Relaxed structures from a DFT study of an O vacancy near the interface of Al2O3 on Ga-terminated GaAs(001)

They can include metastable forms and reference structures, such as a clean host or a free molecule. Learned potentials proposed many of the starting structures, and made any amorphous part.

A reaction's end (Al56As48Ga56H3O94, charge +1), relaxed in r2SCAN:
257
Lattice="11.3358 0 0 0 11.3358 0 -0.0466 0.1965 31.2178" pbc="T T T"
O 1.749 4.089 0.247
Ga 8.668 8.697 0.167
Ga 8.171 2.738 0.268
Ga 5.8 5.493 0.339
Ga 2.572 8.821 0.251
Ga 0.131 11.255 0.326
Ga 5.271 0.472 0.503
Ga 2.869 2.908 0.997
As 9.822 4.286 1.392
As 1.264 7.145 1.48
As 7.068 7.262 1.488
As 4.106 10.055 1.714
As 9.898 10.056 1.746
As 1.344 1.332 1.921
As 6.973 1.456 1.882
As 4.377 4.438 1.972
Ga 8.466 5.737 2.925
Ga 11.228 2.961 3.004
Ga 5.615 8.602 3.011
Ga 2.7 5.842 3.051
Ga 11.302 8.531 3.059
Ga 8.456 0.039 3.208
Ga 5.711 2.961 3.344
Ga 2.791 11.347 3.308
As 9.854 1.557 4.517
As 1.337 4.345 4.46
As 9.858 7.121 4.453
As 4.172 7.225 4.474
As 7.006 9.953 4.54
As 4.213 1.504 4.624
As 7.146 4.429 4.58
As 1.33 9.92 4.592
Ga 11.269 0.095 5.922
Ga 2.749 2.945 5.948
Ga 11.279 5.747 5.913
Ga 5.602 5.8 5.904
Ga 8.454 8.531 5.918
Ga 5.636 0.073 5.994
Ga 8.488 2.949 5.986
Ga 2.794 8.575 5.986
As 4.202 4.364 7.334
As 9.863 9.992 7.327
As 1.35 1.497 7.362
As 7.055 1.519 7.376
As 9.897 4.348 7.39
As 1.361 7.153 7.366
As 7.019 7.167 7.37
As 4.202 10.001 7.393
Ga 2.778 0.085 8.789
Ga 8.476 0.079 8.76
Ga 5.607 2.937 8.767
Ga 11.285 2.911 8.793
Ga 8.441 5.742 8.782
Ga 2.798 5.763 8.774
Ga 5.625 8.595 8.799
Ga 11.289 8.6 8.771
As 4.208 1.502 10.187
As 9.872 1.48 10.214
As 1.387 4.333 10.166
As 7.025 4.333 10.22
As 4.194 7.192 10.215
As 9.854 7.181 10.178
As 1.372 10.002 10.23
As 7.064 10.017 10.182
Ga 11.305 5.764 11.545
Ga 5.653 0.089 11.587
Ga 2.777 2.916 11.578
Ga 8.419 2.866 11.624
Ga 5.623 5.792 11.623
Ga 8.453 8.595 11.611
Ga 11.306 0.097 11.652
Ga 2.792 8.594 11.678
As 9.901 4.317 12.927
As 4.176 4.343 12.971
As 1.341 7.125 13.047
As 4.277 10.039 13.046
As 9.89 9.974 13.046
As 1.4 1.538 13.059
As 7.004 1.46 13.101
As 7.007 7.247 13.063
Ga 8.494 5.745 14.268
Ga 2.92 0.177 14.434
Ga 5.538 2.963 14.421
Ga 11.271 2.971 14.43
Ga 2.78 5.694 14.435
Ga -0.006 8.597 14.483
Ga 8.442 11.311 14.476
Ga 5.569 8.615 14.596
As 7.047 4.41 15.649
As 9.87 1.469 15.781
As 9.854 7.06 15.818
As 1.614 9.978 15.763
As 4.031 7.164 15.889
As 4.152 1.674 16.006
As 1.35 4.312 15.954
As 7.105 9.972 16.098
Ga 0.232 0.198 16.927
Ga 8.377 2.94 16.986
Ga 5.646 5.801 17.05
Ga 5.838 0.422 17.234
Ga 0.185 6.004 17.288
Ga 8.225 8.03 17.334
Ga 2.378 2.736 17.577
Ga 2.682 8.55 17.603
O 0.935 7.708 17.882
O 7.069 1.84 17.968
O 6.673 7.169 17.954
O 9.329 3.964 18.144
H 5.048 4.752 18.097
O 1.285 1.259 18.158
O 11.148 10.44 18.4
O 4.287 8.367 18.684
O 4.766 11.198 18.664
H 0.125 5.377 18.82
Al 11.137 8.734 18.783
O 9.458 8.016 18.855
O 2.809 3.918 19.008
O 2.267 9.985 19.227
Al 5.831 7.632 19.529
Al 1.102 11.319 19.509
Al 7.322 2.247 19.668
Al 9.941 3.761 19.721
Al 3.925 9.708 19.817
Al 4.404 4.063 20.044
Al 5.07 0.724 20.112
O 6.42 3.768 20.089
O 9.02 2.259 20.175
O 0.315 3.288 20.204
Al 1.535 4.781 20.184
O 4.953 6.052 20.25
O 1.919 6.61 20.28
O 6.781 0.701 20.393
O 7.367 6.917 20.392
O 6.05 9.288 20.474
Al 8.897 7.714 20.559
O -0.009 8.615 20.572
O 4.331 2.239 20.668
O 10.869 11.304 20.744
O 9.048 4.872 20.834
Al 7.224 5.219 20.816
O 1.81 0.975 20.929
Al 3.498 6.708 21.061
O 8.738 9.382 21.114
O 3.798 8.447 21.204
Al 7.296 10.459 21.236
O 4.158 11.007 21.193
Al 9.689 1.125 21.295
O 3.103 4.654 21.283
Al 0.591 7.107 21.395
Al 0.858 2.298 21.577
O 0.305 5.314 21.571
Al 10.416 9.817 21.573
Al 3.312 1.242 21.84
O 9.89 7.13 22.022
O 8.525 0.274 22.196
Al 5.007 9.263 22.276
Al 9.992 5.276 22.378
O 10.705 1.968 22.486
O 6.764 5.223 22.525
O 2.139 2.759 22.76
O 3.546 6.535 22.928
O 6.445 10.329 22.857
O 1.059 7.684 23.009
O 6.035 7.869 23.043
Al 3.014 4.503 23.056
O 6.664 2.128 23.252
O 9.003 3.887 23.296
O 10.763 9.703 23.299
Al 5.402 6.185 23.352
O 3.966 0.881 23.456
Al 7.215 3.811 23.521
O 4.658 4.367 23.634
O 3.728 9.401 23.626
Al 7.651 0.351 23.755
Al 10.65 7.622 23.826
Al 2.646 7.918 23.811
Al 9.826 2.479 23.96
O 10.664 5.82 23.994
Al 7.141 8.85 24.104
O 1.467 0.697 24.233
Al 5.332 1.627 24.278
O 8.258 10.187 24.54
Al 0.376 10.666 24.472
Al 3.078 10.9 24.46
Al 1.534 2.57 24.596
O 2.042 4.431 24.552
O 8.777 7.804 24.67
O 8.772 1.397 24.805
O 11.155 3.09 24.905
O 1.76 9.7 25.024
O 5.296 6.29 25.098
O 6.427 0.501 25.198
O 6.828 4.23 25.165
Al 5.025 4.454 25.449
Al 10.865 4.805 25.385
O 4.691 2.649 25.533
O 2.314 7.181 25.473
Al 9.476 9.385 25.51
O 11.021 8.18 25.556
O 6.12 8.96 25.631
O 10.603 10.781 25.82
O 3.989 11.403 25.929
Al 2.241 5.457 26.026
Al 1.329 8.468 26.244
O 9.39 5.142 26.305
Al 7.805 1.145 26.413
O 2.02 2.296 26.355
Al 5.856 7.341 26.362
Al 5.652 10.531 26.386
Al 8.96 7.094 26.506
Al 3.701 1.732 26.611
Al 7.618 4.571 26.731
O 3.745 4.859 26.651
O 0.619 5.223 26.722
O 7.34 6.509 26.829
O 7.926 2.777 27.019
O 8.867 8.904 27.092
O 4.609 7.237 27.592
Al 10.548 11.094 27.553
O 6.708 11.482 27.596
O 9.093 0.699 27.787
Al 0.863 2.301 27.772
O 6.032 4.526 27.779
O 2.085 9.015 27.761
O 4.817 9.845 27.85
O 0.709 0.556 28.017
O 10.671 3.166 27.973
O 9.958 6.917 27.986
Al 10.402 5.173 28.096
O 4.341 1.664 28.226
Al 4.489 5.543 28.271
Al 9.014 2.641 28.415
Al 3.74 8.535 28.401
O 11.008 9.696 28.497
O 8.603 4.516 28.701
Al 9.655 8.547 28.77
Al 4.794 11.298 28.806
Al 1.416 10.348 28.933
O 1.866 2.851 29.108
O 2.986 5.427 29.084
Al 7.683 11.451 29.221
Al 6.93 4.844 29.283
O 3.004 11.295 29.315
Al 3.128 1.726 29.549
O 0.082 5.333 29.586
O 5.654 6.005 29.736
O 8.428 9.841 29.707
Al 1.704 4.585 29.793
O 8.281 1.846 29.867
O 3.522 8.503 30.079
O 6.004 11.445 30.084
H 10.786 0.956 30.398
O 9.782 7.722 30.466
O 1.159 10.127 30.712
O 6.916 4.221 30.92
O 3.949 1.977 31.061
Ga 10.854 6.258 31.149

A reaction's end (Al56As48Ga56H3O94, charge +1), relaxed in r2SCAN:
257
Lattice="11.3358 0 0 0 11.3358 0 -0.0466 0.1965 31.2178" pbc="T T T"
O 1.753 4.092 0.247
Ga 8.667 8.7 0.168
Ga 8.171 2.74 0.269
Ga 5.799 5.492 0.342
Ga 2.573 8.821 0.253
Ga 0.13 11.252 0.33
Ga 5.271 0.472 0.507
Ga 2.867 2.908 1.001
As 9.822 4.286 1.393
As 1.265 7.143 1.482
As 7.069 7.259 1.49
As 4.107 10.052 1.717
As 9.898 10.051 1.75
As 1.343 1.33 1.923
As 6.975 1.454 1.883
As 4.378 4.435 1.977
Ga 8.465 5.732 2.929
Ga 11.226 2.956 3.007
Ga 5.614 8.597 3.014
Ga 2.7 5.837 3.055
Ga 11.302 8.524 3.063
Ga 8.454 0.033 3.211
Ga 5.711 2.954 3.348
Ga 2.789 11.342 3.31
As 9.854 1.549 4.52
As 1.337 4.336 4.464
As 9.858 7.112 4.457
As 4.171 7.217 4.477
As 7.006 9.944 4.543
As 4.213 1.495 4.628
As 7.146 4.421 4.583
As 1.33 9.912 4.594
Ga 11.267 0.084 5.925
Ga 11.277 5.734 5.919
Ga 5.6 5.789 5.908
Ga 8.452 8.521 5.922
Ga 5.633 0.06 5.999
Ga 2.747 2.933 5.952
Ga 8.485 2.937 5.99
Ga 2.791 8.564 5.99
As 4.201 4.351 7.337
As 9.862 9.98 7.33
As 1.35 1.482 7.367
As 7.054 1.505 7.38
As 9.897 4.331 7.396
As 1.361 7.139 7.37
As 7.018 7.153 7.374
As 4.201 9.986 7.399
Ga 2.773 0.066 8.795
Ga 8.473 0.063 8.765
Ga 5.606 2.921 8.77
Ga 11.283 2.89 8.801
Ga 2.796 5.747 8.779
Ga 8.44 5.726 8.786
Ga 5.621 8.576 8.805
Ga 11.286 8.583 8.775
As 4.205 1.485 10.189
As 9.873 1.454 10.225
As 1.382 4.316 10.169
As 7.026 4.315 10.222
As 4.191 7.171 10.224
As 9.852 7.164 10.183
As 1.368 9.979 10.236
As 7.064 9.996 10.187
Ga 2.768 2.894 11.579
Ga 8.425 2.852 11.626
Ga 11.304 5.747 11.553
Ga 5.623 5.768 11.629
Ga 8.449 8.573 11.62
Ga 5.647 11.402 11.585
Ga 2.779 8.565 11.687
Ga 11.299 11.395 11.669
As 9.899 4.304 12.936
As 4.164 4.325 12.969
As 4.271 10.014 13.043
As 7.007 1.438 13.093
As 1.389 1.515 13.061
As 1.338 7.096 13.067
As 7.006 7.221 13.071
As 9.897 9.92 13.075
Ga 8.534 5.765 14.291
Ga 2.907 0.148 14.425
Ga 5.515 2.925 14.394
Ga 11.305 2.992 14.438
Ga 2.756 5.644 14.462
Ga 11.308 8.512 14.545
Ga 8.434 11.277 14.463
Ga 5.557 8.586 14.59
As 7.014 4.413 15.612
As 9.886 1.444 15.756
As 1.606 9.951 15.765
As 9.908 6.929 15.932
As 4.016 7.146 15.888
As 4.144 1.648 15.993
As 1.309 4.339 15.993
As 7.1 9.944 16.088
Ga 8.22 2.776 16.844
Ga 0.25 0.189 16.933
Ga 5.628 5.802 17.06
Ga 5.788 0.355 17.214
Ga 8.238 8.014 17.31
Ga 2.374 2.75 17.543
Ga 2.676 8.537 17.613
H 9.264 4.81 17.688
Ga 0.238 5.88 17.761
O 0.946 7.729 17.929
O 7.041 1.815 17.969
O 6.683 7.153 17.956
O 9.18 3.953 18.139
H 5.058 4.747 18.108
O 1.292 1.266 18.153
O 11.15 10.459 18.411
O 4.294 8.372 18.686
O 4.757 11.189 18.678
Al 11.131 8.755 18.791
O 9.44 8.07 18.862
O 2.835 3.905 18.999
O 2.271 10.002 19.247
Al 5.846 7.655 19.526
Al 1.113 11.336 19.513
Al 7.326 2.265 19.663
Al 10.005 3.85 19.746
Al 3.926 9.714 19.819
Al 4.398 4.05 20.044
Al 5.079 0.726 20.116
O 9.058 2.308 20.089
O 6.426 3.777 20.08
Al 1.531 4.802 20.139
O 0.335 3.283 20.194
O 4.99 6.056 20.267
O 1.938 6.629 20.294
O 6.794 0.722 20.383
O 7.376 6.95 20.396
O 6.068 9.313 20.467
Al 8.903 7.752 20.568
O -0.017 8.633 20.583
O 4.345 2.24 20.676
O 10.874 11.337 20.74
O 9.025 4.898 20.819
Al 7.179 5.257 20.814
O 1.825 0.984 20.937
Al 3.52 6.711 21.065
O 8.748 9.414 21.138
O 3.823 8.452 21.204
Al 7.307 10.482 21.234
O 4.175 11.01 21.206
Al 9.694 1.173 21.257
O 3.108 4.666 21.274
Al 0.594 7.118 21.387
O 0.281 5.324 21.543
Al 0.876 2.31 21.58
Al 10.428 9.852 21.578
Al 3.325 1.247 21.848
O 9.88 7.148 22.032
O 8.53 0.333 22.176
Al 5.015 9.288 22.276
Al 9.978 5.302 22.376
O 10.703 2.008 22.462
O 6.761 5.245 22.529
O 2.153 2.772 22.762
O 3.555 6.546 22.93
O 6.457 10.356 22.853
O 1.061 7.691 23.005
O 6.042 7.892 23.047
Al 3.023 4.513 23.051
O 6.662 2.147 23.251
O 8.998 3.906 23.283
O 10.777 9.729 23.3
Al 5.406 6.208 23.36
O 3.974 0.892 23.463
Al 7.21 3.83 23.52
O 4.664 4.381 23.638
O 3.73 9.415 23.625
Al 7.661 0.373 23.746
Al 10.654 7.635 23.822
Al 2.65 7.929 23.806
Al 9.827 2.5 23.946
O 10.666 5.832 23.99
Al 7.152 8.867 24.105
O 1.471 0.716 24.232
Al 5.338 1.64 24.286
O 2.047 4.447 24.548
O 8.273 10.205 24.526
Al 0.383 10.686 24.477
Al 3.084 10.912 24.465
Al 1.539 2.588 24.597
O 8.78 7.82 24.672
O 8.779 1.418 24.798
O 11.157 3.106 24.895
O 1.765 9.72 25.03
O 5.301 6.307 25.104
O 6.438 0.515 25.198
O 6.834 4.247 25.166
Al 10.869 4.819 25.382
O 4.698 2.664 25.539
Al 5.031 4.469 25.453
O 2.319 7.196 25.469
Al 9.484 9.401 25.508
O 11.027 8.195 25.552
O 6.132 8.978 25.633
O 10.608 10.796 25.823
O 3.997 11.418 25.932
Al 2.245 5.471 26.022
Al 1.334 8.482 26.242
O 9.395 5.156 26.304
Al 7.813 1.159 26.411
O 2.024 2.311 26.356
Al 5.864 7.358 26.366
Al 5.659 10.547 26.389
Al 8.966 7.11 26.506
Al 3.705 1.747 26.615
Al 7.624 4.585 26.733
O 3.747 4.874 26.651
O 0.623 5.237 26.718
O 7.346 6.524 26.832
O 7.93 2.79 27.017
O 8.874 8.92 27.09
O 4.615 7.25 27.594
Al 10.552 11.106 27.556
O 6.715 11.495 27.597
O 9.098 0.713 27.785
Al 0.866 2.312 27.773
O 6.034 4.539 27.775
O 2.089 9.025 27.762
O 4.821 9.857 27.85
O 0.714 0.567 28.02
O 10.675 3.178 27.971
O 9.964 6.931 27.984
Al 10.406 5.185 28.094
O 4.342 1.674 28.231
Al 4.49 5.556 28.272
Al 9.017 2.651 28.415
Al 3.743 8.546 28.402
O 11.011 9.707 28.5
O 8.604 4.528 28.699
Al 9.658 8.558 28.771
Al 4.794 11.308 28.809
Al 1.419 10.355 28.936
O 1.869 2.86 29.109
O 2.986 5.438 29.084
Al 7.685 11.46 29.222
Al 6.93 4.849 29.283
O 3.005 11.302 29.318
Al 3.128 1.733 29.553
O 0.083 5.341 29.587
O 5.653 6.008 29.738
O 8.43 9.849 29.708
Al 1.707 4.595 29.795
O 8.283 1.854 29.865
O 3.525 8.511 30.079
O 6.006 11.451 30.085
H 10.782 0.953 30.402
O 9.782 7.727 30.465
O 1.162 10.129 30.714
O 6.916 4.222 30.918
O 3.949 1.979 31.065
Ga 10.853 6.262 31.151

A reaction's end (Al56As48Ga56H3O94, charge +1), relaxed in HSE06:
257
Lattice="11.3358 0 0 0 11.3358 0 -0.0466 0.1965 31.2178" pbc="T T T"
O 1.763 4.095 0.222
Ga 8.671 8.697 0.154
Ga 2.567 8.824 0.238
Ga 8.171 2.742 0.253
Ga 5.805 5.488 0.328
Ga 0.133 11.256 0.322
Ga 5.266 0.473 0.49
Ga 2.869 2.909 0.979
As 9.818 4.289 1.387
As 1.26 7.146 1.472
As 7.07 7.263 1.479
As 4.104 10.056 1.708
As 9.897 10.053 1.742
As 1.344 1.338 1.919
As 6.97 1.461 1.872
As 4.378 4.439 1.966
Ga 8.466 5.741 2.92
Ga 11.226 2.967 2.998
Ga 2.7 5.846 3.042
Ga 5.616 8.604 3.002
Ga 11.303 8.53 3.056
Ga 8.455 0.042 3.199
Ga 5.712 2.963 3.341
Ga 2.793 11.351 3.304
As 9.855 1.56 4.511
As 1.338 4.349 4.456
As 9.857 7.122 4.451
As 4.172 7.227 4.466
As 7.006 9.955 4.534
As 4.215 1.506 4.623
As 7.148 4.434 4.576
As 1.33 9.922 4.587
Ga 11.27 0.099 5.917
Ga 2.749 2.949 5.945
Ga 5.602 5.804 5.9
Ga 11.281 5.75 5.912
Ga 8.455 8.535 5.915
Ga 5.639 0.074 5.992
Ga 8.489 2.952 5.984
Ga 2.796 8.578 5.983
As 4.204 4.368 7.332
As 9.864 9.996 7.325
As 1.352 1.5 7.361
As 7.057 1.522 7.376
As 9.899 4.351 7.39
As 1.363 7.156 7.365
As 7.021 7.17 7.369
As 4.204 10.004 7.393
Ga 2.78 0.089 8.789
Ga 8.479 0.082 8.761
Ga 5.61 2.942 8.767
Ga 11.288 2.914 8.795
Ga 8.443 5.745 8.782
Ga 2.801 5.767 8.774
Ga 5.627 8.598 8.8
Ga 11.291 8.605 8.771
As 4.21 1.508 10.189
As 9.875 1.484 10.217
As 1.39 4.337 10.169
As 7.027 4.337 10.222
As 4.196 7.195 10.219
As 9.856 7.185 10.179
As 1.375 10.005 10.231
As 7.067 10.02 10.186
Ga 11.308 5.769 11.548
Ga 5.656 0.095 11.59
Ga 2.781 2.921 11.584
Ga 8.421 2.869 11.628
Ga 5.627 5.796 11.628
Ga 8.454 8.597 11.615
Ga 11.31 0.101 11.655
Ga 2.792 8.597 11.681
As 9.904 4.322 12.932
As 4.18 4.349 12.979
As 4.278 10.044 13.048
As 9.895 9.977 13.049
As 1.403 1.542 13.067
As 7.006 1.466 13.108
As 1.343 7.13 13.053
As 7.008 7.251 13.071
Ga 8.496 5.747 14.277
Ga 2.923 0.18 14.443
Ga 5.539 2.967 14.432
Ga 11.275 2.976 14.436
Ga 2.786 5.703 14.445
Ga -0.005 8.601 14.49
Ga 8.446 11.315 14.476
Ga 5.567 8.623 14.598
As 7.049 4.414 15.664
As 9.872 1.473 15.785
As 9.855 7.066 15.828
As 1.614 9.977 15.772
As 4.029 7.183 15.9
As 4.154 1.676 16.018
As 1.357 4.317 15.96
As 7.108 9.977 16.095
Ga 0.234 0.202 16.938
Ga 8.379 2.938 17.003
Ga 5.644 5.816 17.058
Ga 5.847 0.424 17.247
Ga 0.192 6.01 17.295
Ga 8.219 8.04 17.339
Ga 2.381 2.737 17.588
Ga 2.676 8.567 17.627
O 0.932 7.714 17.894
O 7.076 1.836 17.983
O 6.669 7.184 17.964
H 5.04 4.763 18.105
O 1.293 1.255 18.163
O 9.33 3.948 18.167
O 11.158 10.441 18.412
O 4.287 8.363 18.699
O 4.783 11.195 18.675
H 0.122 5.375 18.828
Al 11.13 8.736 18.788
O 9.45 8.029 18.858
O 2.81 3.914 19.023
O 2.283 9.982 19.226
Al 5.825 7.629 19.541
Al 1.112 11.313 19.511
Al 7.322 2.246 19.681
Al 9.937 3.756 19.743
Al 3.939 9.705 19.831
Al 5.073 0.72 20.122
O 6.414 3.764 20.096
Al 4.399 4.059 20.057
O 9.017 2.254 20.195
O 0.313 3.285 20.22
Al 1.535 4.776 20.2
O 4.953 6.043 20.264
O 1.922 6.601 20.294
O 6.782 0.699 20.405
O 7.364 6.914 20.396
O 6.044 9.286 20.491
Al 8.892 7.716 20.561
O -0.013 8.607 20.574
O 4.33 2.234 20.672
O 9.037 4.871 20.842
Al 7.213 5.218 20.822
O 10.869 11.296 20.758
O 1.809 0.97 20.932
Al 3.5 6.702 21.073
O 8.734 9.383 21.114
O 3.804 8.439 21.214
Al 7.293 10.457 21.249
O 4.155 11.007 21.197
Al 9.687 1.114 21.304
O 3.102 4.647 21.297
Al 0.588 7.102 21.396
Al 0.853 2.286 21.583
O 0.288 5.318 21.561
Al 10.412 9.807 21.576
Al 3.31 1.24 21.841
O 9.885 7.134 22.022
O 8.521 0.266 22.203
Al 5.016 9.245 22.286
Al 9.983 5.282 22.376
O 10.701 1.96 22.49
O 6.757 5.216 22.53
O 2.135 2.75 22.762
O 3.549 6.531 22.936
O 6.447 10.319 22.867
O 1.059 7.681 23.005
Al 3.02 4.497 23.066
O 6.041 7.862 23.058
O 6.663 2.126 23.263
O 9 3.887 23.299
O 10.76 9.691 23.302
Al 5.403 6.179 23.365
O 3.966 0.881 23.454
Al 7.212 3.808 23.526
O 4.66 4.37 23.646
O 3.73 9.396 23.626
Al 7.653 0.347 23.763
Al 10.653 7.625 23.822
Al 2.645 7.919 23.809
Al 9.819 2.479 23.959
O 10.66 5.822 23.988
Al 7.142 8.849 24.116
O 1.467 0.683 24.228
Al 5.331 1.621 24.284
O 2.037 4.422 24.549
O 8.258 10.184 24.549
Al 0.379 10.652 24.471
Al 3.081 10.897 24.452
Al 1.528 2.561 24.591
O 8.781 7.806 24.675
O 8.772 1.394 24.805
O 11.152 3.088 24.898
O 1.767 9.69 25.011
O 5.306 6.286 25.108
O 6.429 0.497 25.2
O 6.833 4.229 25.169
Al 10.866 4.803 25.374
O 4.69 2.647 25.533
Al 5.035 4.453 25.46
O 2.31 7.177 25.468
O 11.027 8.181 25.549
Al 9.483 9.379 25.506
O 6.125 8.957 25.64
O 10.609 10.773 25.818
O 3.994 11.402 25.916
Al 2.238 5.452 26.018
Al 1.332 8.466 26.235
O 2.014 2.283 26.348
O 9.396 5.143 26.3
Al 7.804 1.141 26.411
Al 5.864 7.337 26.367
Al 5.653 10.53 26.383
Al 8.965 7.094 26.504
Al 3.696 1.726 26.601
O 3.742 4.862 26.641
Al 7.625 4.572 26.732
O 0.617 5.217 26.709
O 7.348 6.509 26.833
O 7.922 2.772 27.013
O 8.88 8.901 27.09
O 4.611 7.244 27.59
Al 10.542 11.085 27.551
O 6.706 11.481 27.593
O 2.083 9.019 27.749
O 9.089 0.694 27.778
Al 0.856 2.296 27.764
O 6.022 4.531 27.759
O 4.814 9.849 27.842
O 0.698 0.554 28.015
O 10.667 3.163 27.966
O 9.963 6.914 27.979
Al 10.402 5.169 28.078
O 4.335 1.661 28.215
Al 4.477 5.549 28.259
Al 9.009 2.64 28.404
Al 3.735 8.542 28.391
O 11.01 9.694 28.496
O 8.587 4.514 28.675
Al 9.661 8.542 28.763
Al 4.795 11.303 28.794
Al 1.415 10.348 28.925
O 1.864 2.848 29.092
O 2.965 5.434 29.05
Al 7.683 11.451 29.211
Al 6.916 4.839 29.263
O 3.002 11.295 29.298
Al 3.122 1.721 29.534
O 0.072 5.324 29.575
O 5.636 5.985 29.726
O 8.426 9.843 29.702
Al 1.7 4.585 29.771
O 8.286 1.847 29.857
O 3.511 8.508 30.064
O 6.002 11.449 30.072
H 10.78 0.965 30.399
O 9.781 7.721 30.455
O 1.164 10.138 30.703
O 6.925 4.229 30.902
O 3.938 1.97 31.046
Ga 10.853 6.254 31.136
